Relaxed crystal structures

Th2In (I4/mcm), relaxed in r2SCAN+rVV10:
{"group": "I4/mcm", "cell": {"a": 7.804, "c": 5.981}, "sites": [["Th", "8h", 0.1522, 0.6522, 0], ["In", "4a", 0, 0, 0.25]]}

Th2Ge (I4/mcm), relaxed in r2SCAN+rVV10:
{"group": "I4/mcm", "cell": {"a": 7.4, "c": 6.051}, "sites": [["Th", "8h", 0.1635, 0.6635, 0], ["Ge", "4a", 0, 0, 0.25]]}

Th2Ag (I4/mcm), relaxed in r2SCAN+rVV10:
{"group": "I4/mcm", "cell": {"a": 7.571, "c": 5.764}, "sites": [["Th", "8h", 0.1547, 0.6547, 0], ["Ag", "4a", 0, 0, 0.25]]}

Hf2Ag (I4/mcm), relaxed in r2SCAN+rVV10:
{"group": "I4/mcm", "cell": {"a": 6.813, "c": 5.255}, "sites": [["Hf", "8h", 0.1515, 0.6515, 0], ["Ag", "4a", 0, 0, 0.25]]}

Hf2In (I4/mcm), relaxed in r2SCAN+rVV10:
{"group": "I4/mcm", "cell": {"a": 6.955, "c": 5.463}, "sites": [["Hf", "8h", 0.148, 0.648, 0], ["In", "4a", 0, 0, 0.25]]}
